Relaxed structures from a DFT study of these cases:
- N on O's site with added H near the interface of amorphous HfO2 on amorphous In3GaZn2O8
- N on O's site near the interface of amorphous HfO2 on amorphous In3GaZn2O8

They can include metastable forms and reference structures, such as a clean host or a free molecule. Learned potentials proposed many of the starting structures, and made any amorphous part.

A periodic cell (Ga10HHf40In30NO159Zn20, charge +2), relaxed in r2SCAN:
261
Lattice="11 0 0 0 11 0 0 0 26.6804" pbc="T T T"
O 7.883 0.966 0.005
In 1.711 9.252 0.242
O 4.302 5.741 0.34
O 5.028 0.025 0.541
Ga 0.816 4.101 0.703
O 3.449 8.265 0.752
In 9.605 1.837 0.926
O 10.491 5.407 0.907
Zn 4.998 1.891 1.057
O 0.384 7.789 1.119
O 6.933 5.319 1.425
Zn 6.887 7.426 1.421
O 7.405 9.63 1.464
O 8.837 7.344 1.635
In 9.602 9.402 1.781
O 0.52 2.654 1.873
O 0.69 10.201 1.902
In 1.825 0.963 1.958
O 1.891 5.017 2.041
In 4.836 9.508 1.966
In 3.628 6.509 2.115
Zn 7.187 0.434 2.167
In 8.819 5.269 2.282
O 3.494 2.18 2.399
Zn 5.857 4.116 2.422
Ga 0.693 6.46 2.384
O 9.197 0.413 2.478
O 6.292 2.254 2.587
O 9.034 3.206 2.739
O 5.359 7.606 2.775
O 3.12 10.447 2.955
Zn 2.97 3.806 3.287
O 2.075 7.312 3.312
O 4.538 5.005 3.49
O 5.819 10.69 3.536
Zn 4.332 0.914 3.727
O 10.495 5.846 3.651
In 1.556 9.245 3.694
In 10.886 3.516 3.851
O 10.269 9.085 3.895
O 0.605 1.335 4.049
Zn 7.68 2.378 3.973
O 7.862 5.638 4.213
In 9.941 0.128 4.499
In 5.764 6.58 4.64
In 9.211 7.379 4.621
O 1.818 3.737 4.926
O 7.267 8.091 4.934
O 8.028 0.701 5.004
In 6.663 9.967 5.332
O 3.581 1.39 5.417
O 9.817 3.741 5.62
O 7.097 3.074 5.734
O 3.84 6.865 5.685
In 1.583 1.68 5.804
Ga 8.035 4.68 5.819
O 1.887 9.217 5.763
In 2.678 5.219 6.239
O 6.267 5.488 6.35
O 10.849 0.182 6.442
O 4.744 9.718 6.352
O 9.904 7.939 6.511
Ga 3.394 8.42 6.54
Ga 4.273 0.446 6.839
Zn 5.52 3.561 6.883
Zn 0.302 9.19 6.875
In 7.696 1.438 7.045
O 7.524 10.351 7.227
H 2.107 10.575 7.245
O 5.584 1.547 7.426
O 8.748 5.396 7.415
O 3.816 4.129 7.533
O 1.083 5.424 7.515
In 10.451 4.154 7.628
N 2.651 0.189 7.859
O 1.783 1.394 7.937
Ga 9.141 7.13 7.931
O 9.346 2.299 8.014
Zn 6.397 6.049 8.165
O 2.89 8.079 8.286
In 10.351 0.45 8.54
O 6.386 4.063 8.778
O 7.539 7.563 8.752
O 0.503 9.675 8.803
Zn 1.518 6.714 8.992
In 7.031 9.645 9.095
O 10.445 6.993 9.246
Zn 5.493 1.299 9.444
O 7.411 1.281 9.591
In 4.363 4.441 9.579
O 5.038 10.391 9.622
Zn 2.17 2.013 9.707
In 2.651 9.713 9.656
O 9.08 10.026 9.723
In 8.063 3.386 9.772
O 10.08 4.238 9.765
O 5.322 6.386 9.841
O 4.09 2.431 10.001
O 2.681 5.62 10.248
Ga 10.538 8.769 10.258
O 10.546 1.216 10.461
O 1.372 8.028 10.699
O 2.406 0.412 10.844
Ga 9.844 5.905 10.773
In 7.05 7.046 11.032
In 8.602 0.572 11.224
O 8.055 5.242 11.161
In 3.821 7.136 11.159
O 6.708 9.076 11.177
O 1.673 2.973 11.268
O 9.216 7.654 11.313
In 10.624 3.029 11.645
O 3.619 9.11 11.592
Ga 5.216 10.109 11.598
O 8.531 2.678 11.759
Zn 0.82 0.377 11.903
In 3.725 1.935 12.08
O 4.081 4.085 12.141
O 10.844 9.685 12.055
O 5.566 0.886 12.217
In 2.063 4.804 12.161
O 10.898 5.222 12.162
O 5.459 6.756 12.56
In 1.374 8.339 12.804
Zn 8.074 4.201 12.916
O 8.14 10.715 13.025
In 9.163 8.802 13.098
O 10.836 1.496 13.154
O 2.652 6.608 13.168
Ga 5.024 5.116 13.306
O 2.656 0.998 13.604
O 5.245 9.864 13.666
O 6.42 4.067 13.793
O 10.735 7.492 13.854
O 1.227 3.922 13.966
O 7.761 7.674 14.038
Zn 5.914 8.057 14.011
Hf 6.412 0.427 14.246
O 9.228 4.562 14.408
Hf 10.982 5.585 14.402
Zn 3.422 10.357 14.378
Zn 9.802 0.698 14.694
Hf 1.198 2.019 14.726
O 2.272 8.764 14.677
O 4.343 5.305 15.026
O 5.209 1.92 15.071
O 8.11 0.393 15.413
Hf 3.166 7.002 15.385
O 0.515 10.939 15.368
Zn 8.299 6.723 15.576
O 10.444 2.408 15.675
O 4.924 7.995 15.674
Hf 5.844 3.885 15.781
O 1.499 5.926 15.831
O 2.478 2.394 16.238
O 5.87 10.769 16.184
O 10.005 5.949 16.257
O 3.126 10.722 16.309
O 7.499 2.776 16.361
Hf 9.26 3.853 16.443
O 6.977 5.44 16.375
Hf 1.373 9.736 16.69
Hf 4.359 1.208 16.859
O 7.656 7.948 17.042
Hf 5.831 8.944 17.223
Hf 7.807 0.907 17.339
O 4.694 3.392 17.346
O 2.53 7.839 17.291
O 10.818 8.288 17.371
O 0.143 4.111 17.595
Hf 0.654 6.415 17.669
O 9.504 10.682 17.665
Hf 2.021 3.317 17.931
O 8.627 4.642 18.221
O 5.959 1.271 18.326
O 9.247 2.08 18.252
Hf 9.058 8.806 18.337
Hf 7.079 6.021 18.351
O 5.316 7.388 18.427
O 4.506 9.909 18.535
O 7.244 10.028 18.529
O 1.3 10.669 18.48
O 3.373 1.882 18.679
O 2.194 5.188 18.717
O 0.9 2.131 19.132
Hf 10.491 0.564 19.243
Hf 5.249 2.999 19.449
Hf 10.049 3.681 19.443
O 5.987 4.819 19.355
Hf 3.608 8.152 19.371
O 10.678 5.877 19.504
O 8.344 7.191 19.49
O 1.488 7.721 19.733
O 10.017 9.483 20.002
Hf 2.513 0.667 20.091
Hf 5.914 10.71 20.05
O 6.833 2.435 20.512
Hf 1.526 5.784 20.642
O 4.525 1.038 20.737
O 9.828 1.944 20.713
O 8.722 4.506 20.749
O 3.624 6.586 20.657
O 2.727 9.7 20.736
O 5.099 9.047 20.925
O 0.646 0.181 21.011
O 0.498 3.994 21.031
O 4.285 3.69 21.138
Hf 9.287 6.359 21.146
Hf 0.707 9.073 21.193
O 7.351 10.682 21.392
O 2.305 1.923 21.714
O 0.097 6.984 21.884
Hf 7.482 3.487 21.998
Hf 0.327 2.145 22.074
O 8.017 7.622 22.096
Hf 4.392 5.492 22.208
O 6.402 5.207 22.388
O 2.256 5.639 22.537
Hf 3.906 9.133 22.591
Hf 4.147 2.15 22.652
Hf 8.203 9.533 22.668
O 1.959 8.563 22.825
O 10.215 9.41 22.802
O 4.187 0.03 23.127
O 8.839 5.383 23.099
O 6.182 2.362 23.267
O 8.88 2.614 23.287
O 4.799 7.37 23.289
O 4.026 4.053 23.618
O 0.6 0.674 23.728
O 0.434 3.255 23.802
Hf 7.235 6.596 23.801
Hf 1.339 6.867 23.817
O 7.259 8.655 24.269
O 8.597 10.923 24.28
Hf 9.717 4.196 24.525
O 3.209 1.844 24.568
Hf 7.504 1.712 24.689
Hf 10.499 10.256 24.688
O 6.115 0.192 24.945
O 10.91 5.914 24.9
O 3.71 9.197 24.878
O 5.73 5.788 25.007
O 2.782 6.299 25.056
O 0.566 8.503 25.237
Hf 4.108 0.118 25.263
Hf 1.167 1.902 25.26
O 8.049 3.505 25.516
O 8.368 6.29 25.519
Hf 3.856 4.319 25.584
Hf 4.46 7.379 25.593
Hf 7.271 9.875 26.06
O 10.825 0.579 26.207
O 10.591 3.134 26.175
O 9.281 9.149 26.226
O 2.165 3.52 26.283
Zn 6.762 4.701 26.29
Hf 10.018 7.12 26.332
O 5.293 3.164 26.363
O 2.36 0.318 26.509
O 6.011 8.297 26.557

A periodic cell (Ga10HHf40In30NO159Zn20, charge +2), relaxed in r2SCAN:
261
Lattice="11 0 0 0 11 0 0 0 26.6804" pbc="T T T"
In 1.701 9.271 0.25
O 4.334 5.759 0.337
O 5.04 0.048 0.521
Ga 0.829 4.11 0.736
O 3.445 8.284 0.729
In 9.614 1.866 0.929
O 10.487 5.421 0.901
Zn 5.026 1.918 1.068
O 0.364 7.825 1.155
O 6.98 5.33 1.415
Zn 6.881 7.416 1.44
O 7.382 9.672 1.479
O 8.822 7.371 1.689
In 9.593 9.415 1.776
In 1.874 0.996 1.935
O 0.565 2.648 1.918
In 4.84 9.533 1.95
O 0.668 10.263 1.884
O 1.92 5.088 1.977
In 3.624 6.54 2.105
Zn 7.169 0.467 2.197
In 8.855 5.248 2.314
O 9.187 0.43 2.434
O 3.548 2.2 2.415
Zn 5.878 4.168 2.438
Ga 0.702 6.475 2.414
O 6.392 2.32 2.487
O 9.121 3.202 2.775
O 5.346 7.636 2.764
O 3.104 10.457 2.919
Zn 3 3.832 3.289
O 2.078 7.364 3.321
O 4.569 5.058 3.489
O 5.755 10.754 3.522
In 1.505 9.291 3.638
O 10.476 5.897 3.654
Zn 4.213 0.898 3.825
Zn 7.683 2.472 3.947
O 10.236 9.144 3.92
In 10.98 3.453 3.978
O 7.845 5.621 4.232
O 0.657 1.327 4.264
In 9.893 0.221 4.432
In 9.13 7.394 4.53
In 5.723 6.602 4.67
O 1.843 3.994 4.79
O 7.953 0.721 4.913
O 7.202 8.13 4.866
In 6.578 9.987 5.313
O 3.48 1.413 5.487
O 7.056 3.128 5.687
O 9.797 3.69 5.661
O 3.799 6.988 5.717
O 1.779 9.451 5.717
Ga 8.092 4.679 5.86
In 1.507 1.115 6.191
In 2.614 5.29 6.21
O 6.303 5.542 6.382
O 4.672 9.816 6.362
O 10.544 0.106 6.489
O 9.805 7.79 6.454
Ga 3.278 8.573 6.474
Zn 0.033 9.193 6.594
Ga 4.227 0.548 6.941
In 7.662 1.441 6.92
Zn 5.514 3.629 6.869
O 7.469 10.363 7.188
O 5.609 1.618 7.432
O 3.833 4.257 7.501
O 8.776 5.254 7.517
O 1.034 5.541 7.492
In 10.589 3.993 7.666
O 0.876 2.252 7.95
Ga 9.156 6.999 7.938
N 2.656 0.341 8.01
O 9.105 2.321 8.079
Zn 6.363 6.072 8.195
O 2.688 8.258 8.222
H 1.233 9.127 8.443
In 10.308 0.574 8.543
O 0.341 9.52 8.602
O 6.33 4.07 8.836
O 7.571 7.55 8.771
Zn 1.478 6.707 9.001
In 7.127 9.676 9.094
O 10.426 6.961 9.29
Zn 5.529 1.351 9.438
Zn 2.146 1.839 9.369
In 4.311 4.449 9.553
In 3.039 9.818 9.62
O 7.384 1.147 9.707
In 8.044 3.357 9.744
O 9.152 10.013 9.728
O 5.126 10.4 9.656
O 10.081 4.198 9.797
O 5.276 6.442 9.839
O 4.02 2.393 9.877
O 2.657 5.653 10.24
Ga 10.506 8.723 10.278
O 10.543 1.133 10.502
O 1.367 8.111 10.666
O 2.365 0.415 10.771
Ga 9.819 5.855 10.782
In 7.043 7.04 11.007
O 1.705 2.908 11.072
O 8.028 5.226 11.17
In 3.8 7.127 11.219
O 6.802 9.09 11.201
In 8.625 0.538 11.284
O 9.219 7.62 11.349
In 10.651 2.99 11.566
O 3.704 9.132 11.582
O 8.546 2.662 11.741
Ga 5.326 10.104 11.662
Zn 0.842 0.339 11.927
In 3.65 1.901 11.955
O 4.086 4.056 12.063
In 2.05 4.735 12.091
O 10.819 9.677 12.096
O 10.911 5.191 12.158
O 5.516 0.901 12.255
O 5.463 6.728 12.568
In 1.325 8.295 12.783
Zn 8.07 4.154 12.908
O 10.824 1.488 13.135
O 2.628 6.568 13.117
In 9.143 8.77 13.12
O 8.153 10.712 13.093
Ga 5.026 5.062 13.27
O 2.599 0.929 13.507
O 5.28 9.842 13.683
O 6.414 4.026 13.801
O 1.259 3.855 13.901
O 10.722 7.438 13.859
Zn 5.907 8.011 14.038
O 7.753 7.659 14.076
Hf 6.391 0.446 14.28
Zn 3.42 10.328 14.335
O 9.224 4.529 14.404
Hf 10.989 5.526 14.373
O 2.272 8.738 14.62
Zn 9.771 0.677 14.657
Hf 1.195 1.964 14.712
O 4.329 5.288 14.983
O 5.181 1.92 15.103
O 8.09 0.441 15.44
Hf 3.147 6.986 15.355
O 0.487 10.915 15.352
O 10.446 2.403 15.646
Zn 8.312 6.708 15.598
O 4.9 7.975 15.686
Hf 5.816 3.893 15.793
O 1.504 5.87 15.803
O 2.462 2.363 16.223
O 10.013 5.927 16.239
O 5.849 10.759 16.185
O 3.109 10.707 16.262
O 7.476 2.8 16.389
Hf 9.26 3.841 16.445
O 6.944 5.455 16.38
Hf 1.363 9.723 16.69
Hf 4.334 1.185 16.868
O 7.651 7.949 17.05
O 2.478 7.826 17.238
Hf 5.823 8.938 17.221
O 4.639 3.408 17.349
Hf 7.8 0.928 17.36
O 10.797 8.283 17.365
O 0.152 4.105 17.581
Hf 0.653 6.408 17.638
O 9.493 10.696 17.676
Hf 2.041 3.324 17.911
O 9.263 2.106 18.23
O 8.637 4.665 18.211
O 5.946 1.28 18.325
Hf 9.052 8.816 18.345
Hf 7.081 6.029 18.353
O 5.311 7.4 18.44
O 4.491 9.924 18.519
O 7.231 10.035 18.53
O 1.298 10.674 18.465
O 3.366 1.874 18.674
O 2.193 5.196 18.704
O 0.91 2.146 19.125
Hf 10.499 0.579 19.236
O 5.986 4.818 19.34
Hf 10.066 3.701 19.439
Hf 3.625 8.172 19.409
Hf 5.239 3.005 19.451
O 10.692 5.892 19.489
O 8.345 7.201 19.495
O 1.514 7.744 19.743
O 10.023 9.492 20.002
Hf 5.905 10.719 20.046
Hf 2.507 0.687 20.104
O 6.836 2.445 20.5
Hf 1.537 5.799 20.633
O 4.522 1.056 20.734
O 9.829 1.962 20.699
O 8.726 4.521 20.736
O 3.636 6.581 20.656
O 2.723 9.727 20.753
O 5.079 9.048 20.91
O 0.639 0.198 21.007
O 0.496 4.01 21.032
O 4.289 3.704 21.14
Hf 9.297 6.37 21.146
Hf 0.707 9.087 21.199
O 7.334 10.68 21.39
O 2.299 1.942 21.719
O 0.107 7 21.875
Hf 7.49 3.497 21.989
Hf 0.317 2.16 22.08
O 8.028 7.633 22.096
Hf 4.401 5.506 22.223
O 6.414 5.218 22.383
O 2.259 5.653 22.534
Hf 3.903 9.153 22.607
Hf 4.149 2.168 22.655
Hf 8.204 9.544 22.67
O 1.961 8.58 22.837
O 10.219 9.418 22.802
O 4.195 0.051 23.119
O 8.857 5.394 23.094
O 6.189 2.377 23.255
O 8.893 2.628 23.278
O 4.799 7.384 23.281
O 4.029 4.068 23.626
O 0.598 0.688 23.723
O 0.437 3.271 23.809
Hf 7.253 6.607 23.803
Hf 1.348 6.877 23.82
O 7.261 8.667 24.268
O 8.605 10.935 24.267
Hf 9.725 4.215 24.533
O 3.206 1.854 24.559
Hf 7.513 1.725 24.682
Hf 10.501 10.27 24.689
O 6.124 0.204 24.926
O 10.921 5.929 24.906
O 3.736 9.216 24.865
O 5.748 5.808 24.998
O 2.795 6.316 25.056
O 0.565 8.513 25.248
Hf 4.118 0.14 25.261
Hf 1.171 1.916 25.261
O 8.057 3.521 25.507
O 8.387 6.307 25.515
Hf 3.855 4.333 25.596
Hf 4.477 7.395 25.592
Hf 7.27 9.9 26.065
O 10.829 0.597 26.197
O 10.606 3.153 26.195
O 9.274 9.161 26.234
O 5.299 3.167 26.334
O 2.173 3.517 26.297
Zn 6.759 4.704 26.292
Hf 10.029 7.123 26.347
O 2.367 0.328 26.502
O 6.024 8.31 26.568
O 7.902 0.977 26.659

A periodic cell (Ga10HHf40In30NO159Zn20, charge +2), relaxed in r2SCAN:
261
Lattice="11 0 0 0 11 0 0 0 26.6804" pbc="T T T"
O 4.324 5.761 0.338
In 1.699 9.27 0.257
O 5.038 0.035 0.525
Ga 0.822 4.106 0.736
O 3.444 8.28 0.733
In 9.607 1.86 0.931
O 10.487 5.418 0.908
Zn 5.007 1.9 1.078
O 0.363 7.819 1.145
O 6.975 5.328 1.416
Zn 6.879 7.414 1.433
O 7.384 9.664 1.481
O 8.821 7.363 1.644
In 9.595 9.407 1.778
O 0.549 2.644 1.91
O 0.669 10.248 1.897
In 1.852 0.988 1.967
O 1.913 5.071 1.993
In 4.83 9.524 1.959
In 3.623 6.53 2.114
Zn 7.165 0.454 2.205
In 8.848 5.261 2.322
O 9.183 0.424 2.441
O 3.537 2.182 2.435
Zn 5.864 4.148 2.407
Ga 0.696 6.471 2.406
O 6.388 2.303 2.484
O 9.107 3.209 2.772
O 5.352 7.626 2.76
O 3.098 10.443 2.934
Zn 2.991 3.822 3.301
O 2.073 7.354 3.313
O 4.569 5.037 3.476
O 5.751 10.742 3.528
O 10.475 5.904 3.661
In 1.506 9.276 3.67
Zn 4.203 0.877 3.842
Zn 7.677 2.468 3.945
O 10.237 9.128 3.907
In 10.961 3.455 3.966
O 0.651 1.329 4.232
O 7.853 5.631 4.243
In 9.892 0.199 4.445
In 9.159 7.397 4.586
In 5.743 6.586 4.658
O 1.833 3.936 4.819
O 7.947 0.721 4.915
O 7.219 8.124 4.874
In 6.59 9.979 5.32
O 3.463 1.382 5.506
O 7.03 3.13 5.68
O 9.786 3.694 5.66
O 3.815 6.95 5.664
O 1.822 9.371 5.742
Ga 8.078 4.679 5.869
In 1.478 1.243 6.18
In 2.608 5.29 6.198
O 6.3 5.536 6.389
O 4.695 9.787 6.361
O 10.569 0.129 6.464
O 9.816 7.88 6.496
Ga 3.328 8.512 6.493
Zn 0.137 9.2 6.7
In 7.605 1.45 6.914
Zn 5.487 3.618 6.864
Ga 4.183 0.485 6.958
O 7.485 10.371 7.201
O 5.555 1.587 7.434
O 3.809 4.245 7.495
O 8.787 5.303 7.5
O 1.023 5.578 7.465
In 10.585 4.031 7.658
Ga 9.147 7.048 7.948
N 2.591 0.275 8.006
O 0.856 2.294 7.953
O 9.047 2.365 8.064
Zn 6.355 6.071 8.2
O 2.873 8.121 8.244
H 1.276 10.288 8.362
In 10.189 0.611 8.522
O 0.441 9.789 8.602
O 6.316 4.051 8.819
O 7.553 7.559 8.782
Zn 1.511 6.773 8.948
In 7.105 9.689 9.106
O 10.45 7.046 9.275
Zn 5.506 1.323 9.442
Zn 2.117 1.806 9.363
In 4.29 4.437 9.543
In 2.987 9.69 9.643
O 7.37 1.094 9.699
In 8.028 3.378 9.743
O 9.155 9.988 9.726
O 5.08 10.372 9.669
O 10.077 4.235 9.782
O 4.001 2.383 9.867
O 5.296 6.401 9.863
O 2.642 5.662 10.238
Ga 10.531 8.772 10.298
O 10.51 1.154 10.491
O 1.381 8.182 10.637
O 2.354 0.373 10.733
Ga 9.837 5.888 10.769
In 7.056 7.05 11.016
O 1.692 2.883 11.082
O 8.044 5.242 11.167
In 3.831 7.09 11.232
O 6.792 9.095 11.212
In 8.613 0.541 11.293
O 9.237 7.634 11.355
In 10.63 3.006 11.551
O 3.694 9.092 11.631
O 8.519 2.673 11.723
Ga 5.3 10.096 11.662
Zn 0.845 0.373 11.92
In 3.64 1.895 11.937
O 4.08 4.052 12.062
In 2.044 4.727 12.081
O 10.912 5.196 12.148
O 10.834 9.697 12.11
O 5.5 0.893 12.254
O 5.483 6.714 12.586
In 1.357 8.313 12.772
Zn 8.068 4.171 12.903
O 10.803 1.503 13.127
O 2.624 6.563 13.114
In 9.164 8.774 13.132
O 8.163 10.715 13.103
Ga 5.027 5.045 13.273
O 2.567 0.908 13.472
O 5.279 9.843 13.692
O 6.415 4.009 13.801
O 10.748 7.446 13.848
O 1.255 3.855 13.899
Zn 5.914 8.013 14.041
O 7.764 7.67 14.08
Hf 6.386 0.446 14.284
Zn 3.418 10.329 14.331
O 9.228 4.536 14.396
Hf 10.996 5.533 14.367
Zn 9.759 0.672 14.647
O 2.277 8.737 14.626
Hf 1.182 1.965 14.707
O 4.329 5.282 14.983
O 5.171 1.916 15.103
O 0.478 10.912 15.344
O 8.083 0.44 15.444
Hf 3.148 6.984 15.355
O 10.437 2.399 15.638
Zn 8.312 6.709 15.598
O 4.903 7.968 15.688
Hf 5.813 3.889 15.795
O 1.507 5.868 15.803
O 2.452 2.358 16.214
O 10.016 5.93 16.232
O 5.845 10.759 16.189
O 3.102 10.71 16.255
O 7.474 2.8 16.389
Hf 9.257 3.845 16.438
O 6.945 5.453 16.375
Hf 1.359 9.722 16.685
Hf 4.331 1.181 16.87
O 7.649 7.946 17.052
O 2.475 7.825 17.237
Hf 5.821 8.936 17.223
O 4.63 3.403 17.347
Hf 7.798 0.928 17.364
O 10.795 8.283 17.364
O 0.15 4.102 17.573
Hf 0.654 6.408 17.637
O 9.489 10.695 17.677
Hf 2.039 3.322 17.905
O 9.261 2.105 18.229
O 8.639 4.667 18.204
O 5.943 1.278 18.328
Hf 7.081 6.029 18.35
Hf 9.05 8.815 18.346
O 5.309 7.399 18.442
O 4.487 9.924 18.517
O 7.229 10.033 18.531
O 1.296 10.674 18.461
O 3.361 1.87 18.673
O 2.189 5.191 18.703
O 0.907 2.148 19.123
Hf 10.498 0.579 19.235
O 5.983 4.813 19.328
Hf 10.066 3.699 19.436
Hf 3.623 8.17 19.41
Hf 5.234 3.003 19.453
O 10.691 5.888 19.485
O 8.344 7.198 19.495
O 1.512 7.741 19.742
O 10.021 9.49 20.002
Hf 5.901 10.717 20.047
Hf 2.504 0.686 20.106
O 6.832 2.446 20.501
Hf 1.535 5.796 20.633
O 4.518 1.054 20.736
O 9.827 1.96 20.697
O 8.719 4.518 20.727
O 3.633 6.577 20.656
O 2.72 9.726 20.752
O 5.075 9.046 20.91
O 0.636 0.196 21.007
O 0.491 4.009 21.033
O 4.285 3.702 21.142
Hf 9.294 6.365 21.145
Hf 0.705 9.085 21.199
O 7.33 10.677 21.392
O 2.296 1.94 21.722
O 0.104 6.996 21.873
Hf 7.49 3.497 21.99
Hf 0.313 2.159 22.083
O 8.027 7.627 22.094
Hf 4.395 5.503 22.227
O 6.408 5.215 22.382
O 2.254 5.65 22.534
Hf 3.9 9.15 22.609
Hf 4.146 2.165 22.659
Hf 8.204 9.54 22.667
O 1.959 8.576 22.835
O 10.219 9.415 22.801
O 4.189 0.048 23.122
O 8.85 5.384 23.087
O 6.187 2.374 23.254
O 8.895 2.622 23.274
O 4.799 7.382 23.281
O 4.027 4.064 23.629
O 0.596 0.687 23.725
O 0.435 3.268 23.811
Hf 7.246 6.603 23.801
Hf 1.343 6.874 23.822
O 7.26 8.664 24.265
O 8.603 10.93 24.264
Hf 9.721 4.212 24.533
O 3.205 1.852 24.565
Hf 7.514 1.717 24.677
Hf 10.5 10.265 24.691
O 6.119 0.203 24.929
O 10.917 5.924 24.905
O 3.731 9.213 24.866
O 5.742 5.804 25.001
O 2.792 6.313 25.054
O 0.565 8.511 25.247
Hf 4.112 0.135 25.266
Hf 1.167 1.912 25.267
O 8.047 3.514 25.5
O 8.383 6.293 25.505
Hf 3.849 4.332 25.6
Hf 4.472 7.392 25.596
Hf 7.268 9.897 26.064
O 10.826 0.591 26.201
O 10.595 3.149 26.193
O 9.272 9.16 26.229
O 2.164 3.52 26.295
Zn 6.76 4.702 26.29
Hf 10.02 7.123 26.345
O 5.285 3.173 26.366
O 2.365 0.328 26.512
O 6.024 8.308 26.563
O 7.902 0.97 26.656
